Relaxed structures from a DFT study of interstitial H near the interface of Si3N4 on Si(001)

They can include metastable forms and reference structures, such as a clean host or a free molecule. Learned potentials proposed many of the starting structures, and made any amorphous part.

A periodic cell (H19N72Si163, net moment 1 μB), relaxed in r2SCAN:
254
Lattice="11.5491 0 0 0 11.5491 0 0.5542 0.4135 28.1478" pbc="T T T"
N 6.86 3.537 0.022
N 11.4 5.033 0.089
Si 6.565 8.957 0.05
N 6.556 10.645 0.118
H 0.119 5.989 0.288
N 4.04 3.936 0.466
N 4.159 0.23 0.573
Si 9.716 0.46 0.804
Si 9.924 4.562 0.983
Si 9.719 8.47 0.974
Si 2.481 3.464 1.149
Si 5.644 3.802 1.216
Si 2.55 11.523 1.24
Si 2.817 7.728 1.323
Si 5.648 11.42 1.415
Si 5.212 7.834 1.544
Si 9.969 2.373 2.22
Si 2.128 5.668 2.344
Si 9.77 6.394 2.377
Si 5.889 5.811 2.509
Si 9.633 10.207 2.485
Si 5.996 1.922 2.578
Si 2.166 9.638 2.574
Si 2.267 1.808 2.705
Si 5.719 9.679 2.926
Si 8.038 2.165 3.724
Si 0.187 6.057 3.701
Si 0.202 2.149 3.79
Si 7.875 6.052 3.773
Si 0.102 9.884 3.767
Si 3.969 5.774 3.887
Si 7.827 9.848 3.951
Si 4.147 1.932 4.052
Si 3.843 9.732 4.217
Si 0.186 4.11 5.111
Si 7.933 4.08 5.119
Si 0.171 7.926 5.144
Si 0.167 0.223 5.195
Si 7.895 0.271 5.223
Si 7.855 7.888 5.243
Si 4.05 3.928 5.3
Si 3.951 7.7 5.32
Si 4.007 0.121 5.488
Si 9.833 4.059 6.518
Si 9.81 0.178 6.598
Si 2.067 4.03 6.563
Si 6.023 4.032 6.56
Si 2.023 7.844 6.617
Si 5.932 7.838 6.6
Si 9.812 7.859 6.554
Si 2.017 0.2 6.685
Si 6.014 0.186 6.681
Si 9.816 2.147 7.911
Si 9.817 5.948 7.935
Si 9.806 9.77 7.946
Si 5.98 2.146 7.976
Si 2.046 2.15 7.982
Si 2.058 5.928 7.962
Si 5.971 5.93 7.959
Si 2.069 9.768 7.973
Si 5.972 9.757 7.97
Si 7.914 2.148 9.311
Si 11.693 2.146 9.344
Si 4.013 2.151 9.294
Si 7.891 5.945 9.311
Si 11.715 5.929 9.338
Si 4.013 5.952 9.288
Si 7.885 9.738 9.335
Si 11.716 9.748 9.347
Si 4.02 9.772 9.305
Si 4.021 0.183 10.595
Si 7.895 0.181 10.598
Si 11.723 0.174 10.628
Si 4.004 4.064 10.682
Si 7.884 4.061 10.713
Si 11.717 4.052 10.739
Si 4.016 7.843 10.697
Si 7.874 7.818 10.736
Si 11.732 7.821 10.739
Si 5.956 0.221 11.917
Si 2.112 0.203 11.961
Si 5.922 4.078 12.041
Si 9.802 11.674 11.961
Si 2.111 4.075 12.089
Si 9.799 4.063 12.089
Si 2.12 7.831 12.115
Si 5.921 7.82 12.094
Si 9.803 7.78 12.094
Si 5.882 2.12 13.314
Si 9.806 2.053 13.273
Si 9.816 9.755 13.337
Si 2.09 9.852 13.334
Si 5.986 9.862 13.264
Si 2.146 2.103 13.353
Si 2.131 5.93 13.584
Si 5.878 5.907 13.556
Si 9.813 5.918 13.577
Si 7.849 2.017 14.54
Si 11.73 2.025 14.598
Si 4.069 10.018 14.579
Si 7.878 9.734 14.651
Si 11.722 9.781 14.713
Si 4.027 2.202 14.794
Si 7.818 5.831 14.902
Si 11.763 5.922 14.985
Si 4.012 5.904 15.105
Si 7.898 11.692 15.919
Si 4.091 8.19 15.955
Si 11.656 11.723 16.022
Si 4.001 0.286 16.122
Si 7.874 3.749 16.081
Si 11.726 3.794 16.101
Si 7.828 7.863 16.113
Si 11.852 7.976 16.237
Si 3.997 3.81 16.576
H 9.615 9.797 17.158
Si 6.05 0.255 17.318
Si 9.705 0.692 17.298
Si 9.806 3.16 17.283
Si 9.766 8.308 17.312
Si 5.925 8.401 17.372
Si 2.35 8.683 17.398
Si 1.995 11.79 17.413
Si 6.172 3.263 17.631
Si 1.814 3.313 17.733
N 6.088 10.153 18.228
N 2.132 10.25 18.286
N 6.296 1.575 18.449
N 1.631 1.64 18.495
N 2.775 7.435 18.551
N 5.639 7.436 18.771
H 6.942 10.105 18.821
N 9.813 4.004 18.875
N 1.346 4.53 18.946
H 11.589 7.186 18.924
H 5.316 10.139 18.899
N 6.659 4.346 18.951
H 6.465 7.011 19.182
N 4.026 5.105 19.442
Si 4.171 6.834 19.417
Si 9.932 11.159 19.407
N 11.133 9.889 19.466
Si 1.365 7.335 19.552
Si 9.823 8.712 19.613
Si 8.235 4.075 19.669
Si 11.339 4.252 19.759
Si 1.249 10.151 19.812
Si 0.786 1.369 20.06
N 8.727 10.075 20.097
N 10.671 0.867 20.246
Si 6.431 1.699 20.213
Si 5.382 4.306 20.185
Si 2.479 4.888 20.269
H 10.052 1.65 20.425
N 7.837 2.624 20.613
N 1.651 8.734 20.562
N 5.112 2.707 20.692
N 0.509 2.929 20.66
N 1.766 6.333 20.827
N 1.594 11.537 20.824
H 3.956 10.165 20.924
N 9.282 7.76 20.978
N 8.399 5.054 21.087
N 4.179 7.181 21.194
N 10.962 5.075 21.269
H 6.037 8.501 21.3
N 5.995 0.558 21.489
Si 2.591 7.723 21.545
H 6.555 5.754 21.64
Si 8.339 9.211 21.591
N 5.788 5.096 21.671
Si 9.604 6.153 21.685
N 6.61 9.232 21.721
N 3.103 4.372 21.816
N 3.989 10.394 21.916
Si 11.258 3.493 22.047
Si 8.31 3.592 21.994
Si 4.893 1.801 22.151
Si 4.295 5.696 22.223
Si 2.653 11.479 22.248
Si 5.702 10.582 22.3
N 3.179 1.578 22.364
N 9.794 2.781 22.38
H 11.605 8.786 22.509
Si 2.512 3.108 22.842
H 11.032 11.57 22.8
N 11.313 7.974 23.043
N 2.42 8.08 23.127
N 0.829 3.043 23.218
N 8.971 9.545 23.213
N 9.295 6.422 23.416
N 7.999 3.812 23.704
N 8.225 0.949 23.848
N 5.449 2.041 23.808
Si 9.823 8.091 23.828
N 2.098 10.842 23.817
N 10.895 11.524 23.81
Si 9.112 2.417 23.903
N 4.225 5.948 23.921
Si 1.107 7.433 23.939
N 6.052 10.834 24.006
N 1.361 5.79 24.091
Si 9.231 11.085 24.173
H 4.438 7.916 24.264
Si 2.675 9.251 24.329
Si 6.594 0.89 24.447
N 3.088 3.532 24.378
H 0.602 5.276 24.533
Si 8.397 5.329 24.481
N 4.309 8.826 24.698
Si 11.989 2.747 24.843
Si 2.829 5.206 24.752
Si 0.798 11.544 24.782
N 7.047 6.304 24.881
Si 5.502 5.639 25.024
N 10.283 2.514 25.071
Si 4.473 2.797 25.07
N 1.406 8.437 25.33
Si 5.566 9.774 25.294
N 1.299 1.488 25.533
N 10.098 8.404 25.549
N 5.245 4.138 25.793
N 8.807 10.84 25.846
N 11.95 4.088 25.902
N 9.119 4.888 26.009
N 6.583 1.019 26.187
N 11.885 10.718 26.152
N 3.93 1.731 26.309
Si 10.309 3.725 26.252
N 6.986 8.844 26.274
Si 11.664 9.04 26.269
Si 6.774 7.081 26.443
Si 8.819 9.23 26.353
N 2.818 5.342 26.488
N 4.753 10.586 26.521
N 5.199 6.519 26.57
Si 2.312 1.718 26.942
Si 5.043 0.639 27.004
H 4.055 10.04 27.009
Si 8.007 11.943 27.031
Si 4.446 5.064 27.076
Si 1.419 4.578 27.163
H 10.262 3.254 27.632
Si 8.588 5.088 27.682
N 7.801 6.59 27.682
Si 12.002 11.079 27.833
N 9.046 1.329 27.894
N 2.063 3.183 27.935
H 2.991 8.326 28.04
N 11.607 9.246 28.031
N 2.043 11.884 27.992
H 7.753 2.983 28.116
H 8.389 7.319 28.075
N 8.847 9.009 28.061

A periodic cell (H19N72Si163, charge -1), relaxed in r2SCAN:
254
Lattice="11.5491 0 0 0 11.5491 0 0.5542 0.4135 28.1478" pbc="T T T"
N 6.859 3.53 0.026
Si 6.562 8.947 0.047
N 11.401 5.028 0.091
N 6.561 10.635 0.126
H 0.114 5.988 0.275
N 4.037 3.933 0.464
N 4.16 0.222 0.578
Si 9.716 0.458 0.793
Si 9.923 4.563 0.983
Si 9.717 8.464 0.975
Si 2.48 3.459 1.144
Si 5.64 3.8 1.212
Si 2.552 11.518 1.243
Si 2.821 7.731 1.325
Si 5.652 11.416 1.414
Si 5.213 7.837 1.55
Si 9.972 2.374 2.211
Si 2.132 5.669 2.338
Si 9.775 6.395 2.377
Si 5.89 5.811 2.505
Si 9.636 10.21 2.478
Si 5.998 1.923 2.572
Si 2.172 9.64 2.579
Si 2.273 1.809 2.704
Si 5.724 9.683 2.931
Si 8.041 2.176 3.716
Si 0.196 6.066 3.693
Si 0.208 2.164 3.779
Si 7.878 6.061 3.768
Si 0.107 9.895 3.762
Si 3.973 5.782 3.884
Si 7.833 9.861 3.951
Si 4.154 1.943 4.05
Si 3.85 9.746 4.221
Si 0.195 4.123 5.103
Si 7.94 4.091 5.112
Si 0.184 7.936 5.13
Si 0.177 0.243 5.18
Si 7.902 0.289 5.214
Si 7.866 7.898 5.237
Si 4.058 3.94 5.298
Si 3.963 7.711 5.315
Si 4.018 0.139 5.487
Si 9.842 4.079 6.508
Si 9.83 7.872 6.538
Si 9.823 0.207 6.578
Si 2.075 4.049 6.558
Si 6.033 4.048 6.556
Si 2.034 7.862 6.606
Si 5.946 7.855 6.595
Si 2.025 0.226 6.674
Si 6.027 0.206 6.676
Si 9.831 2.172 7.905
Si 9.83 5.968 7.928
Si 9.836 9.796 7.908
Si 2.055 2.172 7.98
Si 5.996 2.165 7.976
Si 5.985 5.949 7.955
Si 2.07 5.95 7.955
Si 2.087 9.793 7.952
Si 5.994 9.777 7.963
Si 4.026 2.176 9.289
Si 7.934 2.172 9.307
Si 11.704 2.18 9.342
Si 4.026 5.978 9.281
Si 7.907 5.968 9.305
Si 11.727 5.96 9.331
Si 0.185 9.791 9.318
Si 4.034 9.799 9.285
Si 7.931 9.759 9.295
Si 4.043 0.202 10.582
Si 7.944 0.188 10.563
Si 11.747 0.207 10.618
Si 4.025 4.091 10.676
Si 7.904 4.086 10.711
Si 11.734 4.089 10.738
Si 4.038 7.88 10.678
Si 7.909 7.86 10.704
Si 11.74 7.875 10.701
Si 6.007 0.209 11.863
Si 2.135 0.251 11.959
Si 5.942 4.098 12.041
Si 9.831 11.697 11.959
Si 2.132 4.12 12.088
Si 9.821 4.098 12.093
Si 9.829 7.811 12.076
Si 2.12 7.89 12.072
Si 5.96 7.872 12.053
Si 5.944 2.09 13.244
Si 9.84 2.08 13.271
Si 9.804 9.775 13.336
Si 2.095 9.896 13.322
Si 5.987 9.898 13.269
Si 2.196 2.151 13.367
Si 2.134 6.011 13.54
Si 5.934 5.964 13.508
Si 9.839 5.958 13.58
Si 7.881 2.016 14.521
Si 11.766 2.037 14.601
Si 4.056 10.125 14.583
Si 4.137 2.231 14.734
Si 7.873 9.754 14.674
Si 11.716 9.782 14.693
Si 7.851 5.844 14.891
Si 11.797 5.926 14.982
Si 4.041 6.093 14.965
Si 5.005 4.1 15.886
Si 4.122 8.3 15.945
Si 7.852 11.727 15.937
Si 7.878 3.755 16.041
Si 11.627 11.718 16.005
Si 11.778 3.793 16.116
Si 7.779 7.86 16.117
Si 3.999 0.38 16.168
Si 11.845 7.979 16.231
H 9.613 9.78 17.152
Si 9.69 0.691 17.299
Si 9.82 3.168 17.254
Si 9.74 8.287 17.294
Si 5.909 8.501 17.446
Si 2.355 8.664 17.392
Si 6.027 11.676 17.411
Si 1.934 11.76 17.425
H 3.126 3.244 17.559
Si 6.285 3.139 17.658
Si 1.679 3.18 17.858
N 6.068 10.094 18.18
N 2.09 10.22 18.273
N 6.33 1.473 18.519
N 2.76 7.406 18.539
N 1.44 1.528 18.55
H 6.343 6.583 18.717
N 5.648 7.326 18.709
N 9.784 3.981 18.883
H 11.579 7.159 18.901
H 6.8 10.059 18.902
N 6.661 4.296 18.965
N 1.285 4.47 18.999
N 4.003 5.064 19.441
Si 4.172 6.793 19.387
Si 9.887 11.126 19.421
Si 1.35 7.308 19.538
N 11.106 9.868 19.463
Si 9.804 8.678 19.607
Si 8.223 4.039 19.698
Si 11.287 4.209 19.796
Si 1.222 10.12 19.805
Si 0.667 1.292 20.128
N 8.704 10.024 20.101
Si 5.357 4.256 20.173
Si 6.427 1.642 20.251
Si 2.459 4.865 20.266
N 10.569 0.78 20.379
H 9.949 1.558 20.582
N 1.628 8.704 20.553
N 7.817 2.599 20.663
N 5.097 2.662 20.705
N 0.425 2.865 20.692
N 1.742 6.31 20.82
H 3.992 10.216 20.888
N 1.546 11.488 20.857
N 9.291 7.735 20.996
N 8.385 5.031 21.113
H 6.106 8.626 21.072
N 4.158 7.147 21.176
N 10.943 5.048 21.303
N 5.99 0.532 21.545
Si 2.581 7.699 21.528
H 6.507 5.749 21.586
Si 8.335 9.186 21.596
N 5.772 5.056 21.66
Si 9.588 6.13 21.698
N 3.073 4.345 21.82
N 6.609 9.186 21.76
N 3.978 10.37 21.898
Si 8.274 3.58 22.028
Si 11.226 3.471 22.079
Si 4.872 1.768 22.165
Si 4.282 5.673 22.201
Si 2.638 11.444 22.244
Si 5.691 10.544 22.31
N 3.158 1.546 22.38
N 9.761 2.778 22.43
H 11.59 8.735 22.466
Si 2.492 3.08 22.845
H 11.018 11.561 22.806
N 11.305 7.961 23.055
N 2.412 8.059 23.118
N 0.809 3.019 23.239
N 8.96 9.527 23.229
N 9.285 6.406 23.433
N 7.965 3.8 23.745
N 5.431 2.015 23.824
Si 9.815 8.075 23.831
N 2.098 10.816 23.828
N 10.889 11.512 23.818
N 8.213 0.93 23.87
Si 9.083 2.406 23.939
N 4.217 5.926 23.91
Si 1.101 7.412 23.932
N 6.044 10.8 24.02
N 1.352 5.769 24.091
H 4.437 7.905 24.25
Si 9.225 11.068 24.177
Si 2.666 9.224 24.325
Si 6.577 0.862 24.447
N 3.076 3.51 24.381
H 0.591 5.253 24.521
Si 8.386 5.321 24.494
Si 2.823 5.186 24.741
N 4.298 8.801 24.709
Si 0.797 11.522 24.781
Si 11.969 2.722 24.858
N 7.037 6.296 24.896
Si 5.49 5.629 25.017
N 10.261 2.493 25.105
Si 4.463 2.783 25.073
N 1.402 8.408 25.333
Si 5.551 9.752 25.302
N 1.287 1.468 25.546
N 10.095 8.385 25.558
N 5.235 4.128 25.794
N 11.94 4.07 25.911
N 8.81 10.825 25.858
N 9.117 4.888 26.024
N 6.573 0.996 26.193
N 11.89 10.695 26.153
N 3.923 1.719 26.32
Si 10.301 3.718 26.267
N 6.979 8.831 26.292
Si 11.663 9.018 26.267
Si 8.819 9.214 26.358
N 2.809 5.328 26.483
Si 6.76 7.068 26.451
N 4.745 10.565 26.537
N 5.184 6.511 26.571
Si 2.305 1.706 26.945
Si 5.035 0.623 27.006
H 4.029 10.029 27.009
Si 8.003 11.93 27.03
Si 4.437 5.055 27.069
Si 1.414 4.568 27.16
H 10.257 3.265 27.654
Si 8.583 5.086 27.69
N 7.782 6.58 27.698
Si 12 11.064 27.829
N 9.036 1.325 27.895
N 2.056 3.175 27.94
H 2.995 8.333 28.042
N 11.607 9.233 28.035
N 2.04 11.874 28.002
H 7.751 2.975 28.117
H 8.374 7.312 28.082
N 8.843 8.994 28.069

A periodic cell (H19N72Si163, charge +1), relaxed in r2SCAN:
254
Lattice="11.5491 0 0 0 11.5491 0 0.5542 0.4135 28.1478" pbc="T T T"
N 6.863 3.529 0.022
N 11.403 5.03 0.085
Si 6.568 8.95 0.05
N 6.563 10.638 0.123
H 0.113 5.991 0.274
N 4.042 3.937 0.464
N 4.162 0.215 0.571
Si 9.72 0.459 0.803
Si 9.926 4.556 0.975
Si 9.721 8.467 0.979
Si 2.483 3.461 1.144
Si 5.646 3.797 1.211
Si 2.553 11.517 1.237
Si 2.813 7.724 1.322
Si 5.65 11.412 1.414
Si 5.209 7.83 1.542
Si 9.97 2.37 2.217
Si 2.124 5.663 2.34
Si 9.768 6.387 2.373
Si 5.886 5.806 2.505
Si 9.631 10.206 2.486
Si 5.994 1.916 2.575
Si 2.163 9.634 2.573
Si 2.268 1.804 2.702
Si 5.716 9.674 2.928
Si 8.037 2.16 3.721
Si 0.183 6.052 3.697
Si 0.202 2.146 3.786
Si 7.872 6.048 3.768
Si 0.099 9.881 3.765
Si 3.965 5.768 3.883
Si 7.823 9.846 3.951
Si 4.146 1.928 4.052
Si 3.838 9.73 4.217
Si 0.179 4.106 5.106
Si 7.926 4.077 5.112
Si 0.164 7.922 5.137
Si 0.163 0.221 5.189
Si 7.89 0.268 5.221
Si 7.849 7.883 5.238
Si 4.043 3.924 5.297
Si 3.946 7.695 5.314
Si 4.002 0.118 5.489
Si 9.823 4.056 6.511
Si 9.805 7.855 6.547
Si 9.806 0.175 6.594
Si 2.058 4.028 6.558
Si 6.016 4.028 6.554
Si 2.016 7.842 6.607
Si 5.927 7.833 6.595
Si 2.009 0.199 6.683
Si 6.009 0.182 6.679
Si 9.806 2.146 7.908
Si 9.806 5.946 7.929
Si 9.8 9.764 7.943
Si 2.032 2.149 7.979
Si 5.971 2.143 7.973
Si 2.047 5.927 7.953
Si 5.963 5.925 7.954
Si 2.061 9.763 7.967
Si 5.966 9.751 7.966
Si 4.001 2.15 9.284
Si 7.904 2.143 9.307
Si 11.678 2.146 9.34
Si 7.882 5.941 9.307
Si 11.703 5.927 9.329
Si 4.001 5.951 9.277
Si 7.878 9.734 9.331
Si 11.709 9.741 9.342
Si 4.013 9.77 9.295
Si 4.009 0.18 10.582
Si 7.882 0.178 10.593
Si 11.705 0.17 10.616
Si 3.99 4.064 10.67
Si 7.879 4.057 10.707
Si 11.704 4.055 10.733
Si 4.007 7.842 10.685
Si 7.863 7.815 10.729
Si 11.716 7.813 10.735
Si 2.095 0.201 11.942
Si 5.94 0.218 11.911
Si 5.91 4.076 12.025
Si 9.788 11.666 11.957
Si 2.099 4.072 12.081
Si 9.792 4.058 12.092
Si 2.11 7.824 12.104
Si 5.907 7.825 12.088
Si 9.787 7.777 12.096
Si 9.8 2.043 13.271
Si 2.135 2.096 13.339
Si 5.877 2.122 13.298
Si 2.064 9.849 13.31
Si 9.775 9.751 13.341
Si 5.963 9.867 13.268
Si 5.882 5.903 13.536
Si 2.134 5.924 13.581
Si 9.789 5.914 13.583
Si 7.841 2.016 14.523
Si 11.729 2.002 14.597
Si 4.028 10.016 14.561
Si 7.845 9.734 14.671
Si 11.696 9.771 14.687
Si 4.016 2.205 14.768
Si 7.799 5.84 14.912
Si 11.756 5.903 14.963
Si 4.027 5.898 15.08
Si 4.139 8.186 15.93
Si 7.827 11.713 15.917
Si 11.602 11.69 16.026
Si 4.003 0.292 16.096
Si 7.859 3.741 16.068
Si 11.712 3.781 16.086
Si 7.748 7.862 16.141
Si 11.783 7.967 16.208
Si 3.997 3.809 16.559
H 9.592 9.793 17.119
Si 9.653 0.694 17.278
Si 9.79 3.163 17.273
Si 9.71 8.306 17.302
Si 2.332 8.528 17.305
Si 1.97 0.303 17.352
Si 6.007 11.713 17.383
Si 5.886 8.523 17.465
Si 6.169 3.229 17.637
Si 1.81 3.331 17.713
N 5.986 10.138 18.178
N 2.223 10.255 18.307
N 6.266 1.558 18.449
N 1.631 1.652 18.473
N 2.747 7.408 18.548
H 3.194 10.325 18.647
H 6.365 6.681 18.82
N 5.639 7.392 18.762
N 9.812 4.002 18.861
N 6.654 4.347 18.935
N 1.338 4.53 18.926
H 11.561 7.17 18.876
H 6.661 10.103 18.95
N 11.164 9.91 19.348
N 4.017 5.101 19.436
Si 4.168 6.83 19.425
Si 9.936 11.171 19.374
Si 1.324 7.307 19.531
Si 9.838 8.717 19.601
Si 8.232 4.076 19.661
Si 11.333 4.246 19.751
Si 1.213 10.144 19.872
Si 0.793 1.372 20.05
N 8.799 10.081 20.126
N 10.687 0.869 20.214
Si 6.423 1.702 20.209
Si 5.382 4.317 20.186
Si 2.472 4.868 20.262
H 10.064 1.638 20.442
N 7.84 2.623 20.595
N 1.604 8.7 20.554
N 5.121 2.725 20.703
N 0.528 2.93 20.651
N 1.706 6.296 20.806
N 1.601 11.535 20.825
H 6.195 8.782 20.925
N 9.334 7.764 20.974
N 8.401 5.053 21.076
N 4.108 7.173 21.194
N 10.956 5.058 21.263
N 6.007 0.587 21.502
Si 2.509 7.654 21.546
H 6.527 5.822 21.606
Si 8.388 9.221 21.605
N 5.787 5.133 21.653
Si 9.608 6.149 21.678
N 6.66 9.241 21.708
N 3.1 4.372 21.812
N 4.058 10.417 21.939
Si 11.265 3.484 22.042
Si 8.32 3.587 21.982
H 3.827 9.454 22.147
Si 4.917 1.816 22.166
Si 4.29 5.704 22.22
Si 2.699 11.474 22.249
Si 5.755 10.603 22.278
N 3.204 1.571 22.352
N 9.801 2.764 22.363
H 11.607 8.819 22.576
Si 2.523 3.099 22.836
H 11.031 11.58 22.803
N 11.324 7.979 23.067
N 2.414 8.104 23.117
N 0.839 3.032 23.209
N 8.987 9.534 23.234
N 9.304 6.416 23.411
N 8.012 3.808 23.69
N 5.462 2.031 23.823
Si 9.83 8.078 23.845
N 2.093 10.83 23.808
N 10.899 11.524 23.812
N 8.242 0.947 23.854
Si 9.124 2.413 23.894
N 4.227 5.949 23.919
Si 1.117 7.436 23.958
N 6.124 10.813 24.001
N 1.377 5.792 24.079
Si 9.238 11.081 24.185
H 4.438 7.91 24.267
N 3.1 3.524 24.371
Si 2.674 9.254 24.36
Si 6.614 0.879 24.453
H 0.612 5.274 24.504
Si 8.401 5.324 24.474
N 4.32 8.831 24.679
Si 12.001 2.744 24.837
Si 2.838 5.197 24.75
Si 0.801 11.54 24.779
N 7.054 6.3 24.879
Si 5.507 5.64 25.021
N 10.295 2.517 25.06
Si 4.483 2.793 25.076
Si 5.589 9.772 25.277
N 1.423 8.429 25.353
N 1.306 1.484 25.529
N 10.107 8.392 25.565
N 5.249 4.141 25.791
N 11.962 4.091 25.89
N 8.822 10.835 25.859
N 9.122 4.882 26.004
N 6.593 1.015 26.192
Si 10.32 3.727 26.243
N 11.896 10.711 26.151
N 3.937 1.73 26.316
N 6.996 8.837 26.279
Si 11.669 9.035 26.281
Si 6.781 7.076 26.443
Si 8.828 9.224 26.362
N 2.822 5.339 26.485
N 4.764 10.584 26.502
N 5.203 6.522 26.565
Si 2.317 1.715 26.941
Si 5.05 0.633 27.001
H 4.072 10.03 26.99
Si 8.014 11.939 27.037
Si 4.451 5.066 27.073
Si 1.423 4.576 27.158
H 10.28 3.252 27.623
Si 8.59 5.079 27.677
N 7.802 6.581 27.685
Si 12.005 11.079 27.831
N 9.048 1.331 27.899
N 2.063 3.181 27.933
H 2.989 8.324 28.039
N 11.61 9.248 28.039
N 2.045 11.881 27.992
H 7.758 2.974 28.118
H 8.393 7.308 28.077
N 8.849 9 28.07
